Relaxed structures: amorphous Si36Se64

A learned potential made each cell by melting and quenching, and DFT then relaxed it at 0 K.

A cell of the glass, with its volume free (64 Se and 36 Si atoms), relaxed in r2SCAN+rVV10:
100
Lattice="14.4734 0 0 0 14.4734 0 0 0 14.4734" pbc="T T T"
Se 9.811 6.585 0.03
Se 2.394 6.229 0.076
Se 13.374 8.032 0.113
Se 13.42 0.426 0.558
Se 2.411 2.631 0.73
Se 6.435 8.018 0.809
Si 12.628 12.723 0.764
Se 7.318 4.315 1.161
Si 8.019 6.496 1.417
Si 10.33 12.431 1.382
Se 9.01 14.241 1.868
Se 13.989 11.331 1.997
Se 5.123 10.712 2.582
Si 14.043 1.036 2.659
Se 10.368 2.782 2.763
Se 14.177 3.308 2.94
Si 5.947 8.637 2.944
Se 1.683 0.442 3.299
Se 10.525 11.51 3.474
Se 11.009 6.536 3.605
Si 8.714 6.807 3.614
Se 4.414 7.063 3.66
Si 9.194 13.302 3.958
Se 1.944 9.964 4.148
Si 1.449 2.53 4.218
Se 3.27 3.935 4.235
Se 12.754 0.079 4.265
Si 10.318 4.468 4.329
Se 7.822 8.773 4.309
Se 6.047 1.469 4.618
Si 11.138 1.644 4.578
Si 3.967 10.94 4.558
Se 7.382 12.186 4.713
Se 8.173 5.02 4.911
Se 14.397 6.408 5.138
Se 3.822 13.132 5.099
Si 3.219 8.339 5.15
Se 12.856 9.885 5.392
Si 5.981 13.803 5.435
Se 9.67 0.262 5.669
Se 11.59 3.439 5.939
Se 4.679 9.661 6.329
Si 1.668 7.131 6.427
Si 13.282 7.951 6.425
Se 1.054 2.464 6.462
Si 2.938 3.752 6.489
Se 0.89 12.269 6.807
Si 6.242 1.838 6.87
Se 8.16 2.952 7.447
Se 11.567 6.789 7.397
Si 13.687 10.751 7.512
Se 6.381 14.166 7.637
Se 9.436 10.176 7.71
Se 2.764 5.654 7.757
Se 6.563 6.655 7.849
Se 4.55 2.954 7.912
Se 0.508 8.463 7.975
Se 13.094 0.621 8.194
Si 10.288 8.236 8.61
Si 7.478 4.742 8.725
Si 1.538 12.801 8.917
Se 2.162 0.5 9.211
Si 8.466 6.793 9.179
Se 10.634 2.79 9.644
Se 14.315 3.891 9.622
Si 10.009 10.913 9.824
Si 12.814 2.173 9.865
Se 3.364 11.8 9.92
Si 12.84 13.723 10.025
Se 10.632 13.077 10.139
Se 11.363 9.188 10.427
Se 14.388 12.087 10.367
Se 6.577 3.903 10.669
Se 5.53 0.413 10.755
Si 3.468 13.933 10.771
Se 7.954 10.972 10.877
Se 0.697 6.977 11.302
Si 10.339 4.141 11.439
Se 8.024 7.327 11.367
Si 13.798 5.148 11.474
Se 11.693 5.988 11.47
Se 13.107 0.824 11.675
Si 8.198 5.087 11.723
Se 3.096 3.389 11.886
Se 8.575 14.305 12.731
Si 6.291 14.32 12.848
Si 8.114 12.068 12.893
Se 2.599 14.134 12.896
Se 12.869 11.639 13.231
Si 3.498 1.72 13.422
Se 10.31 2.98 13.442
Se 14.036 4.041 13.448
Si 0.89 7.616 13.515
Se 5.888 12.168 13.483
Si 1.846 4.187 13.648
Se 1.741 9.748 13.576
Si 8.77 4.617 13.919
Se 5.614 1.47 14.278
Se 9.401 10.895 14.379
Si 14.145 10.194 14.471

A cell of the glass, with its volume free (64 Se and 36 Si atoms), relaxed in r2SCAN+rVV10:
100
Lattice="14.8363 0 0 0 14.8363 0 0 0 14.8363" pbc="T T T"
Se 12.255 4.328 0.018
Si 5.944 10.148 0.283
Si 11.041 7.93 0.397
Se 0.029 6.803 0.516
Se 11.512 0.793 0.972
Si 12.702 6.329 1.115
Se 10.582 12.128 1.125
Se 8.045 5.877 1.287
Se 14.53 12.741 1.331
Se 2.104 9.683 1.534
Si 9.136 10.431 1.477
Si 12.229 2.851 1.722
Si 0.371 8.386 2.152
Se 3.497 12.751 2.233
Se 14.543 2.031 2.317
Se 10.09 8.606 2.416
Si 1.474 11.723 2.352
Se 13.264 9.503 2.494
Se 5.757 9.644 2.501
Si 7.489 11.056 2.981
Se 7.083 13.296 3.135
Se 4.107 1.772 3.168
Si 11.241 0.794 3.275
Se 12.313 5.986 3.34
Si 13.963 13.114 3.536
Se 10.912 3.039 3.583
Si 13.512 0.56 3.845
Se 5.382 4.985 3.907
Si 13.323 7.907 4.155
Se 2.399 0.579 4.271
Se 0.733 7.582 4.268
Se 11.956 12.247 4.346
Si 0.909 2.279 4.439
Se 0.829 11.944 4.538
Si 4.042 3.366 4.789
Si 10.51 13.992 4.764
Se 1.883 4.237 4.897
Se 8.568 10.662 4.963
Si 8.387 12.937 4.985
Se 7.775 1.911 5.104
Se 6.481 8.152 5.646
Se 14.155 1.518 5.842
Si 5.706 6.025 5.912
Se 12.228 8.555 5.997
Se 10.831 0.336 6.726
Si 8.562 0.675 6.873
Se 4.51 2.706 6.932
Si 6.796 2.942 6.913
Se 7.511 13.484 6.992
Se 7.415 5.109 7.107
Se 3.771 6.445 7.055
Se 13.763 11.91 7.299
Si 5.066 8.305 7.429
Se 13.446 5.497 7.601
Se 4.025 10.317 7.646
Si 13.521 7.721 7.755
Se 0.775 8.689 7.797
Se 7.832 1.874 8.653
Si 14.287 10.247 8.803
Se 13.871 0.266 9.169
Se 0.808 3.376 9.342
Si 13.43 12.898 9.307
Se 12.537 8.898 9.425
Se 6.07 8.116 9.466
Se 11.24 12.382 9.625
Se 11.913 3.339 9.697
Si 13.807 4.728 9.839
Si 4.533 9.757 9.81
Se 0.072 11.596 10.531
Si 12.681 1.505 10.742
Se 2.348 0.494 10.892
Se 5.851 3.825 10.982
Se 2.672 9.097 10.996
Se 5.363 11.387 11.157
Si 1.178 2.441 11.39
Se 10.643 0.757 11.522
Se 13.901 6.049 11.512
Si 11.017 13.364 11.635
Se 6.131 0.135 11.866
Si 4.021 0.989 12.372
Se 14.064 1.853 12.52
Si 3.781 10.402 12.484
Se 9.284 12.195 12.535
Se 8.069 6.331 12.629
Si 6.498 2.273 12.653
Si 4.433 3.269 12.758
Se 2.159 3.92 12.826
Se 12.712 12.892 13.109
Se 2.389 11.957 13.407
Se 11.933 9.388 13.682
Si 11.061 11.52 13.828
Se 8.327 2.862 13.89
Se 4.611 8.797 13.918
Si 7.209 4.854 14.221
Se 8.129 9.598 14.355
Se 4.979 4.835 14.523
Si 8.911 7.2 14.523
Se 6.04 12.353 14.5
Se 3.542 0.398 14.601
Si 3.834 13.029 14.82

A cell of the glass, with its volume free (64 Se and 36 Si atoms), relaxed in r2SCAN+rVV10:
100
Lattice="14.6084 0 0 0 14.6084 0 0 0 14.6084" pbc="T T T"
Si 7.744 8.397 0.065
Se 6.449 0.273 0.418
Se 2.979 1.383 0.385
Se 12.89 1.212 0.664
Se 4.797 5.482 0.754
Si 4.364 7.711 1.021
Se 9.899 13.639 1.07
Se 9.114 7.17 1.437
Se 6.041 9.188 1.379
Si 4.419 0.158 1.529
Se 12.468 10.335 1.487
Se 4.301 12.457 1.598
Se 9.224 2.407 1.695
Si 10.968 0.912 1.821
Si 8.194 0.367 1.854
Se 0.655 12.658 2.095
Se 3.055 7.678 2.889
Se 0.863 2.814 3.093
Se 8.92 10.642 3.105
Si 13.834 11.201 3.096
Si 2.64 12.023 3.069
Si 9.037 8.381 3.413
Si 11.167 10.287 3.375
Se 4.492 0.995 3.662
Si 2.43 9.728 3.692
Se 11.608 0.876 4.016
Se 7.787 14.334 4.009
Si 2.408 1.695 4.339
Se 11.129 8.19 4.293
Se 0.281 9.649 4.412
Se 5.607 10.86 4.54
Se 12.235 11.874 4.607
Se 0.489 6.161 4.764
Se 7.487 7.507 4.87
Si 9.576 0.693 5.087
Si 0.956 3.969 5.07
Si 2.853 13.19 5.242
Se 1.109 0.034 5.301
Si 3.785 9.943 5.553
Se 3.04 3.339 5.79
Si 6.525 9.281 5.936
Se 8.969 2.611 6.204
Se 4.535 14.079 6.558
Se 14.108 3.492 6.781
Se 4.628 8.261 6.785
Si 14.31 5.761 6.883
Se 2.378 11.409 6.85
Se 9.961 13.913 6.856
Se 7.42 10.884 7.259
Se 12.368 6.695 7.546
Se 10.749 10.055 7.835
Si 9.505 1.249 7.97
Se 1.199 6.754 8.334
Se 14.208 9.98 8.345
Si 3.48 12.983 8.259
Si 13.856 7.792 8.911
Si 8.759 10.088 8.938
Se 11.476 1.839 8.986
Se 5.351 3.462 9.04
Se 1.677 14.023 9.163
Se 12.324 12.993 9.33
Se 7.828 0.663 9.411
Si 12.315 10.724 9.35
Se 8.324 7.951 9.582
Se 5.121 12.557 9.707
Si 7.151 2.7 10.205
Se 8.883 4.178 10.178
Se 4.842 8.781 10.373
Se 8.713 11.712 10.575
Se 14.249 4.549 10.777
Si 10.652 2.849 10.855
Se 2.071 10.594 10.863
Si 12.951 7.817 11.101
Si 4.328 10.897 11.069
Si 1.275 12.762 11.093
Si 4.451 3.344 11.176
Se 11.064 6.547 11.21
Si 6.916 8.527 11.29
Si 13.551 13.311 11.253
Se 2.629 2.112 11.511
Se 3.988 5.577 11.479
Se 12.081 9.918 11.464
Se 13.747 1.004 11.603
Si 12.112 4.551 11.608
Si 7.505 10.58 12.169
Se 6.297 2.584 12.31
Se 10.107 1.442 12.606
Si 3.738 0.422 12.841
Se 14.469 7.672 12.804
Si 14.462 5.388 12.914
Se 5.533 11.483 12.944
Se 7.153 6.977 12.968
Se 12.253 12.846 13.095
Se 1.926 13.476 13.1
Si 12.164 0.53 13.17
Si 3.325 5.893 13.631
Se 12.579 4.489 13.846
Se 3.163 8.174 13.763
Se 8.896 10.246 13.945
Se 1.498 4.697 14.304

A cell of the glass, with its volume free (64 Se and 36 Si atoms), relaxed in r2SCAN+rVV10:
100
Lattice="15.0266 0 0 0 15.0266 0 0 0 15.0266" pbc="T T T"
Se 10.204 9.554 0.06
Se 14.814 13.041 0.199
Se 9.233 3.607 0.251
Se 7.431 6.945 0.316
Si 0.663 0.098 0.442
Si 2.97 14.937 0.745
Se 3.994 1.977 0.817
Se 2.468 10.038 0.909
Si 11.312 4.144 1.041
Si 2.292 7.771 0.962
Se 4.072 6.369 1.279
Se 11.041 6.379 1.373
Si 12.768 1.126 1.605
Se 11.422 14.289 1.616
Se 14.865 0.773 2.462
Se 5.858 13.56 2.587
Se 11.864 2.84 2.847
Se 1.068 7.315 2.849
Si 3.67 14.173 2.853
Si 3.738 2.572 3.022
Se 5.818 3.564 3.222
Si 2.875 5.965 3.169
Se 5.559 9.748 3.237
Se 1.946 3.911 3.405
Se 7.734 6.392 3.719
Se 8.95 10.62 3.857
Si 5.042 11.869 3.895
Se 2.809 12.305 3.853
Se 3.317 0.804 4.395
Se 12.477 10.67 4.473
Si 5.936 5.337 4.686
Se 4.063 6.577 5.024
Si 7.015 10.14 4.96
Se 11.21 14.189 5.259
Se 10.77 7.743 5.405
Si 10.496 10.015 5.416
Se 14.818 13.283 5.493
Se 14.757 1.943 5.692
Se 13.179 5.1 5.671
Si 8.615 7.098 5.701
Si 12.688 12.511 5.774
Se 6.01 11.919 5.966
Se 7.232 8.647 6.661
Si 14.362 0.03 6.847
Se 0.577 10.36 6.773
Si 13.332 3.213 6.918
Si 6.607 4.779 6.892
Se 6.485 2.488 6.959
Si 12.018 0.106 7.189
Se 8.794 5.384 7.197
Se 1.347 6.604 7.165
Se 11.293 2.252 7.343
Se 10.043 10.816 7.518
Si 14.242 5.859 7.551
Si 11.969 11.995 7.964
Si 0.412 8.465 8.056
Se 5.178 5.815 8.373
Se 13.295 7.717 8.42
Se 0.896 0.171 8.512
Se 14.212 3.998 8.869
Si 0.346 11.147 8.925
Se 11.373 13.959 9.027
Si 6.593 2.242 9.204
Se 7.95 0.453 9.521
Se 13.158 10.858 9.545
Si 0.969 13.311 9.82
Se 1.37 9.34 9.935
Se 7.603 7.844 10.236
Se 4.651 2.328 10.326
Se 7.833 3.939 10.346
Si 6.47 5.871 10.256
Se 3.107 13.559 10.619
Se 10.304 9.658 11.327
Se 14.476 13.741 11.481
Se 6.782 12.56 11.601
Se 7.16 14.922 11.719
Si 5.957 3.386 11.931
Se 5.255 5.573 12.141
Si 8.887 8.035 12.155
Se 3.482 10.436 12.43
Se 9.947 6.071 12.654
Si 2.763 12.599 12.679
Se 14.799 10.329 13.126
Si 0.438 12.508 13.114
Se 11.7 12.485 13.148
Se 11.299 0.97 13.21
Si 10.103 10.9 13.235
Si 8.033 11.978 13.427
Se 6.577 2.307 13.645
Se 0.189 1.508 13.746
Se 1.611 7.343 13.841
Si 1.832 9.605 13.777
Se 4.126 13.655 14.224
Si 8.184 8.798 14.28
Si 13.043 1.846 14.422
Se 12.921 4.107 14.439
Se 6.624 10.444 14.43
Si 10.747 14.131 14.45
Se 8.506 13.753 14.825
Si 9.373 5.837 14.879

A cell of the glass, with its volume free (64 Se and 36 Si atoms), relaxed in r2SCAN+rVV10:
100
Lattice="14.4685 0 0 0 14.4685 0 0 0 14.4685" pbc="T T T"
Se 9.685 0.117 0.318
Se 4.781 12.737 0.306
Se 7.265 5.507 0.705
Si 9.119 3.955 0.874
Se 1.625 1.298 1.026
Se 5.917 9.417 1.03
Se 2.461 9.804 1.063
Si 3.835 1.727 1.221
Si 9.146 12.563 1.192
Si 4.06 8.153 1.314
Se 4.124 3.901 1.751
Se 10.487 5.866 1.995
Se 7.799 2.382 2.244
Si 6.4 4.116 2.248
Se 12.845 3.026 2.345
Se 10.792 11.451 2.366
Se 14.186 7.96 2.723
Se 4.868 0.52 2.901
Se 7.679 12.954 2.908
Se 14.021 13.652 2.92
Si 1.105 0.861 3.206
Se 3.969 7.124 3.331
Si 11.808 4.813 3.393
Se 7.774 8.018 3.389
Se 1.299 4.837 3.775
Si 0.063 2.877 3.89
Si 13.814 6.019 3.942
Se 10.956 0.906 3.99
Si 9.215 11.666 4.009
Si 3.064 14.376 4.15
Se 2.672 12.079 4.302
Si 6.03 6.931 4.412
Se 6.536 4.736 4.469
Si 0.483 12.572 4.691
Si 14.463 8.875 4.775
Si 8.024 9.808 4.775
Se 13.448 10.86 5.111
Se 10.554 4.332 5.279
Si 11.634 2.351 5.639
Se 6.087 10.729 5.607
Si 9.824 0.169 5.814
Se 2.029 8.64 5.794
Se 7.714 1.105 5.862
Se 13.798 2.993 6.034
Se 13.253 7.266 6.017
Se 9.893 12.38 6.078
Se 3.821 0.632 6.178
Se 0.217 14.07 6.385
Se 5.629 7.217 6.677
Se 8.965 9.008 6.718
Si 6.731 9.17 7.161
Si 0.762 7.571 7.353
Se 11.126 1.074 7.463
Si 2.238 14.122 7.481
Se 1.472 5.515 7.944
Si 7.658 1.332 8.126
Se 2.644 12.134 8.551
Se 5.639 2.037 8.937
Se 8.952 3.06 8.968
Se 0.267 9.073 8.96
Se 8.204 13.726 8.967
Se 1.989 1.029 9.283
Se 8.921 7.175 9.346
Se 6.187 9.789 9.287
Se 12.772 3.877 9.98
Se 13.846 12.972 9.994
Si 1.57 6.003 10.197
Si 1.61 13.415 10.16
Si 7.181 2.934 10.381
Se 3.492 7.203 10.416
Si 8.055 9.024 10.42
Se 9.656 10.695 10.606
Si 14.447 7.631 10.765
Se 12.161 7.487 10.88
Se 5.282 13.296 10.951
Si 7.484 13.921 11.141
Se 6.365 4.863 11.267
Si 8.225 6.194 11.285
Se 11.168 0.807 11.385
Se 1.895 4.115 11.39
Si 11.936 5.334 11.577
Si 14.177 3.468 11.723
Si 13.178 14.284 11.749
Se 7.761 1.506 12.121
Si 8.936 12.287 12.142
Se 4.202 10.043 12.174
Se 9.803 4.851 12.261
Se 0.281 1.361 12.382
Se 7.502 8.042 12.417
Se 2.07 13.01 12.368
Si 3.005 8.121 12.456
Se 0.74 8.587 12.684
Si 10.664 13.667 12.926
Si 4.183 13.812 12.871
Se 13.208 4.733 13.362
Se 4.524 1.529 13.497
Se 12.712 12.821 13.454
Se 8.339 11.151 14.037
Se 3.714 6.647 14.073
Si 4.299 10.569 14.386

A cell of the glass, with its volume free (64 Se and 36 Si atoms), relaxed in r2SCAN+rVV10:
100
Lattice="14.5095 0 0 0 14.5095 0 0 0 14.5095" pbc="T T T"
Se 1.897 1.701 0.153
Si 4.064 0.939 0.289
Se 7.506 14.159 0.945
Se 0.261 5.319 1.024
Se 10.2 7.294 1.228
Se 14.344 12.825 1.335
Se 11.394 3.758 1.368
Si 4.634 9.213 1.376
Se 6.239 7.596 1.555
Si 12.015 12.989 1.643
Se 7.674 3.015 1.859
Se 5.185 11.366 1.997
Se 4.049 4.638 2.175
Se 13.666 8.588 2.387
Se 10.934 11.187 2.427
Se 11.556 0.525 2.474
Se 4.441 0.849 2.521
Si 12.967 5.06 2.459
Se 2.918 8.257 2.525
Si 6.759 1.063 2.613
Si 11.897 7.159 2.761
Si 4.594 6.743 2.894
Se 1.057 2.519 3.52
Si 12.731 10.271 3.601
Si 2.714 4.038 3.95
Si 5.734 11.152 4.208
Si 14.284 4.242 4.33
Se 14.145 11.818 4.404
Si 10.724 0.323 4.628
Se 1.439 5.795 4.683
Se 10.63 7.536 4.668
Se 7.478 9.737 4.658
Se 8.962 13.376 4.691
Si 7.263 0.413 4.819
Se 10.041 2.481 4.95
Se 5.266 6.544 5.081
Se 4.276 3.135 5.36
Se 4.052 10.174 5.408
Si 5.78 13.206 5.377
Si 11.91 9.25 5.49
Se 3.565 13.741 5.6
Si 5.74 8.691 5.72
Si 8.272 1.966 6.33
Se 13.205 3.928 6.33
Se 12.209 14.502 6.283
Si 12.914 12.309 6.375
Se 10.929 11.005 6.515
Se 13.715 8.377 6.594
Se 1.253 1.16 6.988
Se 7.61 4.051 7.056
Si 3.121 2.447 7.21
Se 2.352 8.468 7.504
Se 6.323 12.61 7.544
Si 0.326 3.097 7.762
Si 4.356 13.729 7.754
Se 6.332 8.419 7.924
Se 14.391 12.338 7.91
Se 2.217 4.284 8.263
Se 8.751 1.024 8.359
Se 4.797 1.403 8.385
Si 12.939 8.399 8.727
Si 4.245 8.711 8.768
Se 10.842 7.531 8.905
Si 8.324 3.169 9.048
Se 2.864 12.752 9.139
Se 13.512 2.843 9.605
Si 1.749 8.118 9.7
Se 14.326 6.95 9.876
Se 12.686 10.364 9.867
Si 3.703 10.744 9.882
Se 8.906 10.634 10.136
Se 10.166 3.967 10.184
Se 3.711 7.119 10.373
Si 10.748 9.313 10.357
Se 6.769 3.604 10.683
Se 1.709 10.098 10.884
Se 2.315 1.523 10.96
Se 5.41 11.536 11.165
Si 0.464 2.841 11.366
Se 6.76 8.025 11.831
Si 8.708 3.695 11.906
Se 0.289 13.504 11.989
Si 8.473 9.537 12.104
Se 1.221 4.851 12.159
Se 10.521 8.721 12.566
Si 5.765 9.892 12.691
Se 12.183 5.805 12.776
Si 2.061 0.305 12.872
Se 9.162 1.712 12.972
Se 13.49 2.344 13.078
Se 5.436 2.27 13.53
Se 8.58 5.295 13.543
Si 13.939 4.566 13.552
Se 3.758 13.501 13.589
Se 3.812 9.497 13.782
Se 7.569 10.754 13.826
Si 13.616 13.182 13.799
Se 11.424 13.194 13.864
Si 7.456 1.724 14.487
Si 10.686 5.46 14.474
